Relaxed surfaces of CaTh2N3 (P-3m1)

Miller indices refer to the conventional cell with roughly a = 3.6 Å, c = 8.9 Å. A slab's termination, or an adsorbate's site, needn't be the most stable one. Unless it was free, the lattice is the bulk crystal's, which may come from another functional.

A (01-12) slab (5 Ca, 15 N and 10 Th atoms), relaxed in r2SCAN+rVV10:
30
Lattice="3.6425 0 0 0 10.8183 0 0 0 25.9935" pbc="T T F"
Th 0 7.278 7.842
Th 0 3.537 7.923
Ca 0 0.098 8.038
N 1.821 2.027 8.01
N 1.821 8.852 8.042
N 1.821 5.477 8.08
N 0 3.765 10.228
N 0 7.223 10.174
N 0 -0.001 10.489
Ca 1.821 1.85 10.475
Th 1.821 5.429 10.501
Th 1.821 9.101 10.453
Th 0 0.081 12.967
N 1.821 1.842 13.032
Ca 0 3.679 12.997
N 1.821 5.517 12.962
Th 0 7.278 13.026
N 1.821 9.088 12.997
Th 1.821 1.93 15.493
Ca 1.821 5.508 15.518
N 0 7.36 15.505
Th 1.821 9.076 15.541
N 0 0.136 15.82
N 0 3.593 15.766
N 1.821 1.882 17.913
N 1.821 5.332 17.983
Ca 0 7.26 17.955
N 1.821 9.325 17.952
Th 0 3.822 18.071
Th 0 0.08 18.152

A (01-12) slab with Ca2 beyond the crystal's formula (10 Ca, 24 N and 16 Th atoms), relaxed in r2SCAN+rVV10:
50
Lattice="3.6425 0 0 0 21.6366 0 0 0 25.9935" pbc="T T F"
Th 0 3.603 7.939
Th 0 7.224 7.884
Ca 0 0.28 7.989
N 1.821 2.073 8.025
N 1.821 8.832 8.043
Ca 0 10.676 7.953
N 1.821 5.46 8.127
N 0 7.21 10.217
N 0 3.735 10.257
Ca 1.821 1.835 10.45
N 0 10.831 10.439
N 0 21.516 10.375
Th 1.821 5.415 10.548
Th 1.821 9.112 10.459
Ca 1.821 12.766 10.508
Th 1.821 16.185 10.472
Th 1.821 19.825 10.467
N 0 14.709 10.608
N 0 18.026 10.622
Th 0 0.102 12.926
Th 0 10.898 12.941
N 1.821 16.373 12.863
Ca 0 3.66 13.024
N 1.821 5.549 12.971
N 1.821 9.088 12.997
N 1.821 12.628 13.023
Ca 0 14.517 12.97
N 1.821 19.907 12.997
N 1.821 1.804 13.131
Th 0 7.279 13.053
Th 0 18.075 13.068
N 0 0.151 15.372
N 0 3.468 15.385
Th 1.821 12.762 15.445
Th 1.821 1.992 15.522
Ca 1.821 5.411 15.486
Th 1.821 9.065 15.535
Ca 1.821 16.342 15.544
Th 1.821 19.988 15.526
N 0 7.346 15.555
N 0 18.298 15.618
N 0 14.442 15.737
N 0 10.967 15.777
N 1.821 12.717 17.867
Ca 0 7.501 18.04
N 1.821 9.345 17.95
N 1.821 16.104 17.969
Ca 0 17.897 18.005
Th 0 10.953 18.109
Th 0 14.574 18.054

A (01-12) slab with CaNTh2 beyond the crystal's formula (10 Ca, 28 N and 20 Th atoms), relaxed in r2SCAN+rVV10:
58
Lattice="3.6425 0 0 0 21.6366 0 0 0 25.9935" pbc="T T F"
Th 0 14.603 7.827
Th 0 18.194 7.817
Th 0 7.172 7.878
Ca 0 10.64 7.934
Th 0 3.518 7.979
N 1.821 8.786 8.037
N 1.821 16.395 8.008
N 1.821 19.77 8.038
Ca 0 0.127 8.061
N 1.821 2.012 8.063
N 1.821 5.417 8.145
N 0 14.585 10.025
N 0 7.182 10.22
N 0 18.066 10.171
N 0 3.744 10.308
N 0 10.791 10.435
Ca 1.821 12.64 10.408
N 0 0.018 10.531
Ca 1.821 1.851 10.529
Th 1.821 9.065 10.459
Th 1.821 16.3 10.454
Th 1.821 19.954 10.466
Th 1.821 5.4 10.573
Th 0 10.906 12.925
N 1.821 12.676 12.927
Ca 0 14.512 12.942
N 1.821 16.317 12.892
Th 0 0.082 13.009
N 1.821 9.088 12.997
Th 0 18.095 12.984
N 1.821 19.907 12.997
N 1.821 1.86 13.102
Ca 0 3.665 13.051
N 1.821 5.501 13.066
Th 0 7.27 13.069
Th 1.821 12.777 15.421
Th 1.821 1.877 15.54
Th 1.821 9.112 15.534
Ca 1.821 16.326 15.464
N 0 18.159 15.462
Th 1.821 19.859 15.528
Ca 1.821 5.537 15.586
N 0 7.386 15.559
N 0 14.433 15.685
N 0 0.111 15.822
N 0 10.994 15.773
N 0 3.592 15.969
N 1.821 12.76 17.848
N 1.821 16.165 17.93
Ca 0 18.05 17.933
N 1.821 1.782 17.986
N 1.821 9.391 17.957
Th 0 14.659 18.014
N 1.821 20.043 17.956
Ca 0 7.537 18.06
Th 0 11.005 18.115
Th 0 3.574 18.166
Th 0 21.62 18.176
